Relaxed point defects in Si7Ge (P21)

Each is one defect in a periodic cell, named by the atoms that it adds and removes. Nearby atoms may have rearranged, and its site needn't be the most stable one. Unless it was free, the lattice is the bulk crystal's, which may come from another functional.

One interstitial Ge atom (Ge25Si168, charge +2), relaxed in r2SCAN+rVV10:
193
Lattice="8.7137 -10.7429 -0.0011 8.7137 10.7429 -0.0011 -1.7443 0 21.0422" pbc="T T T"
Si 7.388 -6.376 0.429
Si 11.747 -5.026 0.431
Si 7.386 -1.008 0.428
Si 16.103 -1.008 0.42
Si 3.03 0.344 0.429
Si 11.747 0.342 0.425
Si 7.382 4.36 0.425
Si 11.746 5.725 0.423
Si 13.506 1.679 1.246
Si 9.137 -7.71 1.265
Si 4.796 -3.689 1.254
Si 13.514 -3.695 1.254
Si 9.127 -2.352 1.271
Si 4.797 1.669 1.253
Si 9.124 3.024 1.27
Si 9.135 8.402 1.264
Si 10.865 -6.365 2.135
Si 2.148 -0.996 2.137
Si 10.853 -0.993 2.126
Si 15.238 0.348 2.144
Si 10.847 4.39 2.119
Si 6.513 -5.031 2.156
Si 6.504 0.324 2.162
Si 6.499 5.689 2.164
Si 3.911 -2.325 2.938
Si 12.614 -2.327 2.927
Si 3.907 3.034 2.93
Si 12.626 3.076 2.904
Si 8.268 -9.071 2.986
Si 8.26 -3.705 3.001
Si 8.239 1.668 2.99
Si 8.272 7.003 2.964
Si 5.592 -6.354 3.89
Si 10.023 -5.018 3.866
Si 5.605 -1.011 3.9
Si 14.302 -0.985 3.868
Si 9.987 0.343 3.852
Si 1.308 0.36 3.864
Si 5.601 4.345 3.897
Si 10.027 5.718 3.882
Si 11.716 1.782 4.59
Si 7.353 -7.696 4.653
Si 3.094 -3.653 4.658
Si 11.808 -3.652 4.65
Si 7.343 -2.366 4.703
Si 3.099 1.71 4.659
Si 7.335 2.995 4.711
Si 7.35 8.354 4.687
Si 9.103 -6.439 5.504
Si 9.099 -1.079 5.505
Si 9.089 4.285 5.504
Si 9.113 9.667 5.509
Si 13.384 0.464 5.579
Si 4.709 5.682 5.641
Si 4.75 -5.013 5.656
Si 4.748 0.338 5.651
Si 2.165 -2.339 6.345
Si 10.876 -2.336 6.326
Si 2.16 3.041 6.324
Si 10.868 3.052 6.341
Ge 6.578 -3.724 6.54
Ge 6.575 1.627 6.543
Ge 15.284 1.742 6.521
Ge 6.603 6.855 6.554
Ge 14.944 -1.182 6.82
Si 8.368 -5.161 7.291
Si 3.363 -0.559 7.339
Si 12.039 -0.527 7.324
Si 8.374 0.195 7.3
Si -0.303 0.266 7.305
Si 3.33 4.825 7.349
Si 12.075 4.828 7.331
Si 8.437 5.521 7.352
Ge 10.451 -4.123 7.887
Ge 1.816 1.26 7.912
Ge 10.44 1.27 7.902
Ge 10.484 6.614 7.904
Ge 6.066 -8.087 8.744
Ge 6.077 -2.742 8.732
Ge 6.068 2.609 8.734
Ge 6.059 7.891 8.878
Si 7.638 -6.301 9.184
Si 7.629 -0.946 9.187
Si 7.648 4.37 9.21
Si 7.651 9.814 9.225
Si 4.064 -1.617 9.294
Si 12.75 -1.62 9.297
Si 4.062 3.753 9.286
Si 12.76 3.77 9.291
Si 2.313 -3.001 9.942
Si 10.983 -2.998 9.932
Si 11.02 2.378 9.945
Si 2.299 2.395 9.961
Si 6.546 -4.515 10.31
Si 6.544 0.842 10.317
Si 15.242 0.867 10.309
Si 6.583 6.113 10.411
Si 9.146 -7.198 10.735
Si 9.14 -1.83 10.739
Si 9.164 3.512 10.765
Si 9.169 8.874 10.76
Si 4.694 -5.67 11.115
Si 4.686 -0.308 11.12
Si 13.402 -0.31 11.117
Si 4.659 5.038 11.136
Si 2.928 -4.309 11.771
Si 11.631 -4.299 11.759
Si 2.922 1.061 11.766
Si 11.634 1.058 11.762
Si 8.058 -8.994 11.853
Si 8.06 -3.629 11.86
Si 8.059 1.725 11.87
Si 8.085 7.093 11.904
Ge 9.612 -5.425 12.315
Ge 0.894 -0.053 12.313
Ge 9.618 -0.066 12.32
Ge 9.64 5.293 12.335
Ge 5.224 -6.817 13.153
Ge 13.944 -1.454 13.158
Ge 5.225 -1.45 13.159
Ge 5.216 3.905 13.172
Si 7.303 -7.854 13.741
Si 3.623 -3.233 13.713
Si 12.334 -3.234 13.705
Si 7.305 -2.489 13.745
Si 3.613 2.123 13.722
Si 12.337 2.137 13.703
Si 7.304 2.876 13.748
Si 7.305 8.255 13.762
Ge 9.099 -6.425 14.499
Ge 0.385 -1.054 14.504
Ge 9.097 -1.06 14.502
Ge 9.095 4.304 14.512
Si 4.801 -5.026 14.708
Si 4.802 0.34 14.714
Si 13.518 0.347 14.704
Si 4.796 5.716 14.706
Si 2.214 -2.346 15.382
Si 10.928 -2.347 15.379
Si 2.21 3.027 15.385
Si 10.929 3.018 15.382
Si 6.579 -9.142 15.528
Si 6.578 -3.776 15.53
Si 6.576 1.593 15.536
Si 6.573 6.961 15.538
Si 8.334 -5.057 16.33
Si -0.382 0.319 16.33
Si 8.334 0.311 16.331
Si 8.332 5.683 16.334
Si 3.861 -6.351 16.376
Si 3.861 -0.981 16.383
Si 12.577 -0.979 16.372
Si 3.861 4.392 16.379
Si 10.071 -3.701 17.127
Si 1.355 1.673 17.131
Si 10.07 1.668 17.13
Si 10.069 7.041 17.126
Si 5.65 -7.711 17.154
Si 5.651 -2.341 17.156
Si 5.65 3.031 17.157
Si 5.649 8.403 17.157
Si 7.409 -6.399 18.027
Si 7.41 -1.029 18.028
Si 7.408 4.343 18.03
Si 7.409 9.717 18.023
Si 3.044 -5.017 18.092
Si 11.757 -5.017 18.093
Si 3.043 0.356 18.095
Si 11.759 0.352 18.09
Si 9.157 -7.73 18.858
Si 4.807 -3.685 18.888
Si 0.443 -2.356 18.852
Si 9.157 -2.362 18.856
Si 4.809 1.685 18.889
Si 13.519 1.687 18.886
Si 9.156 3.011 18.858
Si 4.807 7.057 18.889
Si 6.537 -5.034 19.746
Si 6.538 0.336 19.749
Si 15.252 0.342 19.743
Si 6.535 5.709 19.75
Si 2.151 -1.013 19.767
Si 10.868 -1.016 19.764
Si 2.153 4.359 19.769
Si 10.863 4.359 19.766
Si 8.279 -9.065 20.59
Si 8.279 -3.695 20.591
Si 3.919 -2.341 20.589
Si 12.634 -2.344 20.591
Si 8.279 1.678 20.591
Si 3.915 3.024 20.59
Si 12.635 3.034 20.587
Si 8.28 7.051 20.581

One interstitial Si atom (Ge24Si169, charge +2), loosely relaxed in r2SCAN+rVV10:
193
Lattice="8.7137 -10.7429 -0.0011 8.7137 10.7429 -0.0011 -1.7443 0 21.0422" pbc="T T T"
Si 7.383 -6.379 0.43
Si 11.745 -5.03 0.428
Si 7.387 -1.016 0.423
Si 16.095 -1.011 0.428
Si 3.03 0.34 0.426
Si 11.746 0.342 0.431
Si 7.383 4.359 0.433
Si 11.744 5.71 0.429
Si 4.8 -3.704 1.249
Si 9.124 -7.721 1.272
Si 13.508 -3.7 1.257
Si 9.129 -2.35 1.274
Si 4.792 1.671 1.254
Si 13.511 1.673 1.253
Si 9.127 3.017 1.268
Si 9.122 8.391 1.271
Si 10.845 -6.36 2.131
Si 2.141 -1.002 2.126
Si 10.858 -1 2.133
Si 6.51 0.328 2.149
Si 10.856 4.365 2.128
Si 6.509 -5.044 2.169
Si 15.216 0.324 2.162
Si 6.509 5.697 2.165
Si 3.905 -2.332 2.92
Si 12.62 -2.331 2.933
Si 12.623 3.042 2.929
Si 3.904 3.055 2.919
Si 8.242 -9.078 2.992
Si 8.253 -3.705 2.999
Si 8.262 1.645 2.989
Si 8.256 7.029 2.997
Si 5.599 -6.385 3.898
Si 10.013 -5.015 3.872
Si 5.607 -1.023 3.875
Si 14.306 -1.008 3.897
Si 1.282 0.34 3.851
Si 10.023 0.347 3.872
Si 5.582 4.369 3.902
Si 10.008 5.705 3.859
Si 3.103 -3.686 4.626
Si 11.81 1.71 4.647
Si 3.029 1.752 4.63
Si 7.335 -7.74 4.701
Si 11.798 -3.651 4.655
Si 7.339 -2.364 4.709
Si 7.34 3.015 4.667
Si 7.324 8.368 4.691
Si 9.08 -6.44 5.499
Si 9.089 -1.074 5.505
Si 9.102 4.275 5.506
Si 9.072 9.667 5.488
Si 13.454 0.344 5.649
Si 4.713 0.387 5.559
Si 4.748 -5.032 5.652
Si 4.736 5.725 5.652
Si 2.104 -2.398 6.274
Si 10.862 -2.331 6.335
Si 10.888 3.038 6.321
Si 2.144 3.062 6.333
Ge 6.58 -3.741 6.533
Ge 15.276 1.644 6.533
Si 6.621 1.673 6.5
Ge 6.567 7.014 6.534
Si 8.376 -5.162 7.302
Si 3.185 -0.555 7.281
Si 12.061 -0.55 7.33
Si -0.37 0.195 7.287
Si 8.407 0.244 7.299
Si 3.347 4.832 7.335
Si 12.067 4.822 7.328
Si 8.362 5.578 7.269
Ge 10.456 -4.123 7.892
Ge 1.68 1.291 7.891
Ge 10.496 1.267 7.895
Ge 10.452 6.592 7.873
Ge 5.547 0 8.108
Ge 6.071 -8.112 8.73
Ge 6.086 -2.775 8.746
Ge 6.115 2.68 8.731
Ge 6.065 8.003 8.724
Si 7.629 -6.318 9.18
Si 7.713 -0.96 9.219
Si 7.681 4.478 9.196
Si 7.615 9.8 9.179
Si 3.974 -1.69 9.305
Si 12.769 -1.607 9.283
Si 4.055 3.754 9.279
Si 12.772 3.761 9.28
Si 11.031 -3.003 9.932
Si 2.295 2.382 9.936
Si 11.016 2.388 9.943
Si 2.202 -3.049 9.952
Si 15.256 0.855 10.305
Si 6.534 6.236 10.311
Si 6.546 -4.55 10.357
Si 6.589 0.866 10.381
Si 9.148 -7.204 10.733
Si 9.166 3.544 10.744
Si 9.115 8.924 10.744
Si 9.202 -1.858 10.794
Si 4.67 -5.688 11.12
Si 4.684 -0.323 11.117
Si 13.404 -0.304 11.11
Si 4.693 5.056 11.109
Si 2.915 -4.316 11.775
Si 11.644 -4.314 11.759
Si 2.919 1.064 11.752
Si 11.652 1.075 11.762
Si 8.062 -9 11.853
Si 8.068 -3.637 11.881
Si 8.112 1.767 11.915
Si 8.045 7.117 11.868
Ge 9.625 -5.437 12.316
Ge 0.902 -0.055 12.319
Ge 9.647 -0.056 12.345
Ge 9.601 5.322 12.33
Ge 5.228 -6.819 13.161
Ge 5.23 -1.464 13.166
Ge 13.934 -1.442 13.152
Ge 5.229 3.924 13.152
Si 7.31 -7.86 13.74
Si 3.615 -3.235 13.712
Si 12.338 -3.234 13.703
Si 3.624 2.14 13.698
Si 12.337 2.142 13.712
Si 7.315 -2.485 13.756
Si 7.304 2.901 13.773
Si 7.298 8.263 13.75
Ge 9.099 -6.429 14.5
Ge 0.383 -1.054 14.502
Ge 9.104 -1.056 14.519
Ge 9.102 4.323 14.518
Si 4.804 -5.023 14.707
Si 13.514 0.347 14.708
Si 4.801 0.351 14.698
Si 4.804 5.719 14.704
Si 10.933 -2.352 15.384
Si 2.21 -2.343 15.382
Si 2.216 3.025 15.375
Si 10.93 3.028 15.384
Si 6.579 -9.145 15.527
Si 6.579 -3.775 15.536
Si 6.577 1.593 15.539
Si 6.577 6.969 15.533
Si 8.336 -5.059 16.33
Si -0.381 0.315 16.331
Si 8.335 0.316 16.341
Si 8.333 5.692 16.339
Si 3.865 -6.348 16.379
Si 3.864 -0.979 16.371
Si 12.577 -0.979 16.379
Si 3.863 4.392 16.373
Si 10.072 -3.704 17.131
Si 1.357 1.671 17.125
Si 10.071 1.673 17.134
Si 10.071 7.045 17.132
Si 5.653 -7.712 17.154
Si 5.651 -2.339 17.157
Si 5.649 3.031 17.16
Si 5.65 8.402 17.158
Si 7.41 -6.399 18.027
Si 7.41 -1.03 18.031
Si 7.408 4.344 18.03
Si 7.409 9.716 18.027
Si 3.045 -5.017 18.094
Si 11.759 -5.023 18.092
Si 3.044 0.354 18.088
Si 11.757 0.353 18.095
Si 9.156 -7.734 18.856
Si 4.809 -3.686 18.888
Si 0.44 -2.361 18.861
Si 9.157 -2.363 18.859
Si 4.805 1.685 18.89
Si 13.522 1.686 18.886
Si 9.155 3.013 18.861
Si 4.806 7.055 18.89
Si 6.537 -5.037 19.749
Si 6.535 0.335 19.748
Si 15.249 0.335 19.748
Si 2.152 -1.017 19.764
Si 10.865 -1.017 19.769
Si 2.151 4.354 19.768
Si 10.867 4.357 19.766
Si 6.533 5.704 19.752
Si 8.276 -9.067 20.591
Si 8.278 -3.696 20.592
Si 3.918 -2.346 20.588
Si 12.631 -2.348 20.591
Si 8.278 1.671 20.59
Si 3.917 3.026 20.593
Si 12.632 3.027 20.59
Si 8.276 7.045 20.593
